Relaxed structures from a DFT study of NH3 adsorbed on β-Si3N4(0001) with 6.0 F and 6.0 NH per nm²

They can include metastable forms and reference structures, such as a clean host or a free molecule. Learned potentials proposed many of the starting structures, and made any amorphous part.

A slab (F9H30N61Si45), relaxed in r2SCAN+rVV10 with the first 60 atoms held:
145
Lattice="13.1581 0 0 -6.5791 11.3953 0 0 0 25" pbc="T T F"
H 10.907 0.976 5
H 6.859 1.361 5
H 1.971 1.461 5
H 4.328 4.775 5
H 0.28 5.159 5
H 8.55 5.26 5
H -2.251 8.573 5
H 6.859 8.957 5
H 1.971 9.058 5
H 4.546 1.866 5.36
H -0.657 2.727 5.36
H 9.268 3.005 5.359
H -2.033 5.664 5.36
H 5.922 6.525 5.36
H 2.689 6.803 5.359
H 4.546 9.463 5.36
H -0.657 10.323 5.36
H -3.89 10.602 5.359
N 8.772 0 6.197
Si 10.487 0.212 6.197
Si 7.731 1.379 6.197
Si 1.52 2.207 6.197
N -0.203 2.392 6.197
N 4.609 2.426 6.197
N 8.752 2.779 6.197
N 2.193 3.798 6.197
Si 3.908 4.011 6.197
Si 1.152 5.177 6.197
Si 8.099 6.006 6.197
N -1.97 6.225 6.197
N 6.376 6.191 6.197
N 2.173 6.577 6.197
N -4.386 7.597 6.197
Si -2.672 7.809 6.197
Si 7.731 8.975 6.197
Si 1.52 9.804 6.197
N -0.203 9.989 6.197
N 4.609 10.023 6.197
N -4.406 10.375 6.197
N 4.386 0 7.649
N 10.985 1.02 7.649
N 1.97 1.372 7.649
N 6.782 1.406 7.649
Si 5.059 1.591 7.649
Si -1.152 2.42 7.649
Si 9.251 3.586 7.649
N -2.193 3.799 7.649
N 4.406 4.818 7.649
N 0.203 5.205 7.649
N 8.549 5.171 7.649
Si -1.52 5.389 7.649
Si 5.427 6.218 7.649
Si 2.672 7.384 7.649
N 4.386 7.597 7.649
N -2.173 8.617 7.649
N 1.97 8.969 7.649
N 6.782 9.003 7.649
Si 5.059 9.188 7.649
Si -1.152 10.017 7.649
Si -3.908 11.183 7.649
N 8.77 -0.001 9.106
Si 10.487 0.2 9.092
Si 7.738 1.386 9.093
Si 1.51 2.21 9.093
N -0.219 2.386 9.103
N 4.623 2.416 9.101
N 8.755 2.794 9.102
N 2.195 3.797 9.106
Si 3.912 3.999 9.094
Si 1.162 5.184 9.092
Si 8.088 6.012 9.092
N -1.958 6.215 9.103
N 6.359 6.187 9.106
N 2.178 6.593 9.106
N -4.386 7.599 9.106
Si -2.668 7.8 9.093
Si 7.739 8.986 9.094
Si 1.507 9.806 9.094
N -0.219 9.982 9.101
N 4.621 10.011 9.106
N -4.404 10.392 9.101
N 10.948 1.026 10.536
N 1.983 1.394 10.541
N 6.794 1.384 10.541
N 4.38 4.813 10.545
N 0.217 5.17 10.536
N 8.572 5.2 10.536
N -2.199 8.618 10.541
N 1.978 8.994 10.545
N 6.8 8.984 10.545
N 4.386 0 10.646
Si 5.075 1.586 10.567
Si -1.168 2.405 10.564
Si 9.246 3.607 10.564
Si -1.499 5.383 10.564
Si 5.415 6.201 10.574
Si 2.662 7.404 10.574
Si 5.08 9.186 10.574
Si -1.164 10.006 10.567
Si -3.911 11.199 10.567
N -2.193 3.798 10.659
N 4.386 7.597 10.675
N -0.154 2.363 11.941
N 8.701 2.75 11.941
N 6.439 6.155 11.947
N -1.969 6.283 11.941
N 2.111 6.54 11.947
N 4.608 10.095 11.948
Si 10.461 0.229 11.981
Si 7.734 1.365 11.982
Si 1.53 2.217 11.982
N 4.591 2.469 11.951
Si 3.887 4.008 11.987
Si 1.15 5.147 11.981
Si 8.126 6.02 11.981
Si -2.685 7.814 11.982
Si 7.744 8.959 11.987
Si 1.527 9.824 11.987
N -0.157 9.984 11.951
N -4.434 10.338 11.951
N 8.768 0.005 12.137
N 2.191 3.793 12.136
N -4.38 7.598 12.137
H 4.503 1.869 12.768
H -0.622 2.595 12.807
H 9.137 3.04 12.807
H -1.936 5.761 12.807
H 5.974 6.4 12.813
H 2.555 6.82 12.813
H 4.629 9.57 12.813
H -0.633 10.36 12.768
H -3.869 10.562 12.767
F 10.924 1.069 13.256
F 1.986 1.411 13.278
F 6.807 1.372 13.278
F 4.348 4.852 13.26
F 0.191 5.127 13.256
F 8.622 5.199 13.256
F -2.215 8.612 13.279
F 6.782 8.936 13.26
F 2.028 9.002 13.259
N 4.384 0 14.395
H 3.57 0.469 14.778
H 5.197 0.469 14.778
H -2.195 10.455 14.777

A slab (F9H30N61Si45), relaxed in r2SCAN+rVV10 with the first 60 atoms held:
145
Lattice="13.1581 0 0 -6.5791 11.3953 0 0 0 25" pbc="T T F"
H 10.907 0.976 5
H 6.859 1.361 5
H 1.971 1.461 5
H 4.328 4.775 5
H 0.28 5.159 5
H 8.55 5.26 5
H -2.251 8.573 5
H 6.859 8.957 5
H 1.971 9.058 5
H 4.546 1.866 5.36
H -0.657 2.727 5.36
H 9.268 3.005 5.359
H -2.033 5.664 5.36
H 5.922 6.525 5.36
H 2.689 6.803 5.359
H 4.546 9.463 5.36
H -0.657 10.323 5.36
H -3.89 10.602 5.359
N 8.772 0 6.197
Si 10.487 0.212 6.197
Si 7.731 1.379 6.197
Si 1.52 2.207 6.197
N -0.203 2.392 6.197
N 4.609 2.426 6.197
N 8.752 2.779 6.197
N 2.193 3.798 6.197
Si 3.908 4.011 6.197
Si 1.152 5.177 6.197
Si 8.099 6.006 6.197
N -1.97 6.225 6.197
N 6.376 6.191 6.197
N 2.173 6.577 6.197
N -4.386 7.597 6.197
Si -2.672 7.809 6.197
Si 7.731 8.975 6.197
Si 1.52 9.804 6.197
N -0.203 9.989 6.197
N 4.609 10.023 6.197
N -4.406 10.375 6.197
N 4.386 0 7.649
N 10.985 1.02 7.649
N 1.97 1.372 7.649
N 6.782 1.406 7.649
Si 5.059 1.591 7.649
Si -1.152 2.42 7.649
Si 9.251 3.586 7.649
N -2.193 3.799 7.649
N 4.406 4.818 7.649
N 0.203 5.205 7.649
N 8.549 5.171 7.649
Si -1.52 5.389 7.649
Si 5.427 6.218 7.649
Si 2.672 7.384 7.649
N 4.386 7.597 7.649
N -2.173 8.617 7.649
N 1.97 8.969 7.649
N 6.782 9.003 7.649
Si 5.059 9.188 7.649
Si -1.152 10.017 7.649
Si -3.908 11.183 7.649
N 8.771 0 9.104
Si 10.488 0.202 9.091
Si 7.736 1.385 9.094
Si 1.51 2.211 9.093
N -0.218 2.389 9.102
N 4.623 2.414 9.107
N 8.754 2.794 9.103
N 2.194 3.798 9.105
Si 3.912 3.998 9.094
Si 1.161 5.183 9.092
Si 8.088 6.011 9.092
N -1.957 6.216 9.104
N 6.36 6.186 9.105
N 2.177 6.592 9.104
N -4.386 7.598 9.104
Si -2.669 7.8 9.092
Si 7.739 8.983 9.092
Si 1.51 9.807 9.092
N -0.218 9.983 9.103
N 4.621 10.013 9.105
N -4.403 10.391 9.104
N 10.951 1.03 10.534
N 1.988 1.396 10.54
N 6.794 1.373 10.541
N 4.369 4.826 10.539
N 0.216 5.172 10.537
N 8.572 5.199 10.536
N -2.206 8.625 10.537
N 1.993 8.993 10.536
N 6.794 8.969 10.537
Si 5.074 1.592 10.585
Si -1.166 2.412 10.563
Si 9.244 3.606 10.566
Si -1.5 5.39 10.569
Si 5.415 6.202 10.571
Si 2.665 7.398 10.57
Si 5.078 9.185 10.57
Si -1.162 10.005 10.569
Si -3.912 11.2 10.57
N -2.195 3.804 10.665
N 4.386 7.597 10.675
N -2.193 11.394 10.669
N -0.151 2.37 11.937
N 8.698 2.746 11.941
N 6.438 6.152 11.946
N -1.966 6.299 11.945
N 2.109 6.54 11.946
N -0.139 9.956 11.944
N 4.618 10.098 11.945
N -4.466 10.339 11.945
Si 10.47 0.23 11.978
Si 7.737 1.353 11.979
Si 1.534 2.218 11.982
N 4.607 2.487 11.956
Si 3.891 4.011 11.981
Si 1.151 5.145 11.982
Si 8.124 6.017 11.981
Si -2.692 7.828 11.981
Si 7.729 8.948 11.981
Si 1.548 9.816 11.979
N 8.779 -0.001 12.128
N 2.193 3.793 12.142
N -4.385 7.597 12.136
H -0.619 2.601 12.804
H 9.143 3.028 12.805
H -1.94 5.774 12.81
H 5.97 6.394 12.811
H 2.564 6.814 12.808
H 4.641 9.574 12.811
H -0.602 10.235 12.8
H -4.018 10.625 12.807
H 4.588 1.993 12.866
F 10.928 1.07 13.255
F 6.813 1.335 13.274
F 1.963 1.385 13.27
F 4.344 4.861 13.258
F 0.191 5.127 13.257
F 8.621 5.198 13.257
F -2.233 8.668 13.258
F 6.773 8.926 13.258
F 2.045 8.999 13.256
N 4.448 1.665 14.801
H 4.743 0.763 15.155
H 3.536 1.859 15.195
H 5.098 2.346 15.176

A slab (F9H30N61Si45), relaxed in r2SCAN+rVV10 with the first 60 atoms held:
145
Lattice="13.1581 0 0 -6.5791 11.3953 0 0 0 25" pbc="T T F"
H 10.907 0.976 5
H 6.859 1.361 5
H 1.971 1.461 5
H 4.328 4.775 5
H 0.28 5.159 5
H 8.55 5.26 5
H -2.251 8.573 5
H 6.859 8.957 5
H 1.971 9.058 5
H 4.546 1.866 5.36
H -0.657 2.727 5.36
H 9.268 3.005 5.359
H -2.033 5.664 5.36
H 5.922 6.525 5.36
H 2.689 6.803 5.359
H 4.546 9.463 5.36
H -0.657 10.323 5.36
H -3.89 10.602 5.359
N 8.772 0 6.197
Si 10.487 0.212 6.197
Si 7.731 1.379 6.197
Si 1.52 2.207 6.197
N -0.203 2.392 6.197
N 4.609 2.426 6.197
N 8.752 2.779 6.197
N 2.193 3.798 6.197
Si 3.908 4.011 6.197
Si 1.152 5.177 6.197
Si 8.099 6.006 6.197
N -1.97 6.225 6.197
N 6.376 6.191 6.197
N 2.173 6.577 6.197
N -4.386 7.597 6.197
Si -2.672 7.809 6.197
Si 7.731 8.975 6.197
Si 1.52 9.804 6.197
N -0.203 9.989 6.197
N 4.609 10.023 6.197
N -4.406 10.375 6.197
N 4.386 0 7.649
N 10.985 1.02 7.649
N 1.97 1.372 7.649
N 6.782 1.406 7.649
Si 5.059 1.591 7.649
Si -1.152 2.42 7.649
Si 9.251 3.586 7.649
N -2.193 3.799 7.649
N 4.406 4.818 7.649
N 0.203 5.205 7.649
N 8.549 5.171 7.649
Si -1.52 5.389 7.649
Si 5.427 6.218 7.649
Si 2.672 7.384 7.649
N 4.386 7.597 7.649
N -2.173 8.617 7.649
N 1.97 8.969 7.649
N 6.782 9.003 7.649
Si 5.059 9.188 7.649
Si -1.152 10.017 7.649
Si -3.908 11.183 7.649
N 8.771 0 9.104
Si 10.488 0.202 9.091
Si 7.736 1.385 9.094
Si 1.51 2.211 9.093
N -0.218 2.389 9.102
N 4.623 2.414 9.107
N 8.754 2.794 9.103
N 2.194 3.798 9.105
Si 3.912 3.998 9.094
Si 1.161 5.183 9.092
Si 8.088 6.011 9.092
N -1.957 6.216 9.104
N 6.36 6.186 9.105
N 2.176 6.592 9.104
N -4.386 7.598 9.104
Si -2.669 7.8 9.092
Si 7.739 8.983 9.092
Si 1.51 9.808 9.092
N -0.218 9.983 9.103
N 4.621 10.013 9.104
N -4.403 10.391 9.104
N 10.951 1.03 10.534
N 1.989 1.396 10.539
N 6.794 1.372 10.54
N 4.368 4.829 10.537
N 0.215 5.172 10.537
N 8.572 5.199 10.536
N -2.206 8.625 10.537
N 1.994 8.993 10.536
N 6.794 8.969 10.537
Si 5.074 1.592 10.585
Si -1.166 2.411 10.564
Si 9.244 3.605 10.566
Si -1.501 5.39 10.569
Si 5.415 6.203 10.57
Si 2.665 7.399 10.57
Si 5.078 9.185 10.57
Si -1.162 10.005 10.569
Si -3.912 11.2 10.57
N -2.195 3.803 10.665
N 4.386 7.598 10.675
N -2.193 11.394 10.669
N -0.149 2.368 11.937
N 8.697 2.745 11.942
N 6.437 6.153 11.945
N -1.966 6.299 11.945
N 2.108 6.541 11.945
N -0.139 9.956 11.944
N 4.618 10.098 11.945
N -4.466 10.34 11.945
Si 10.469 0.23 11.978
Si 7.736 1.353 11.979
Si 1.536 2.218 11.982
N 4.608 2.49 11.954
Si 3.891 4.014 11.98
Si 1.15 5.145 11.981
Si 8.124 6.017 11.98
Si -2.692 7.828 11.981
Si 7.729 8.949 11.981
Si 1.548 9.816 11.979
N 8.779 -0.001 12.129
N 2.193 3.794 12.141
N -4.385 7.597 12.136
H -0.618 2.599 12.804
H 9.143 3.026 12.806
H -1.941 5.773 12.81
H 5.971 6.4 12.809
H 2.562 6.816 12.808
H 4.639 9.574 12.81
H -0.603 10.231 12.801
H -4.017 10.624 12.807
H 4.6 2.011 12.87
F 10.928 1.071 13.255
F 6.808 1.333 13.272
F 1.97 1.386 13.269
F 4.345 4.862 13.258
F 0.191 5.128 13.257
F 8.62 5.198 13.257
F -2.234 8.667 13.258
F 6.773 8.926 13.258
F 2.046 8.999 13.256
N 4.462 1.828 14.839
H 4.961 2.655 15.148
H 3.531 1.868 15.236
H 4.938 1.036 15.254
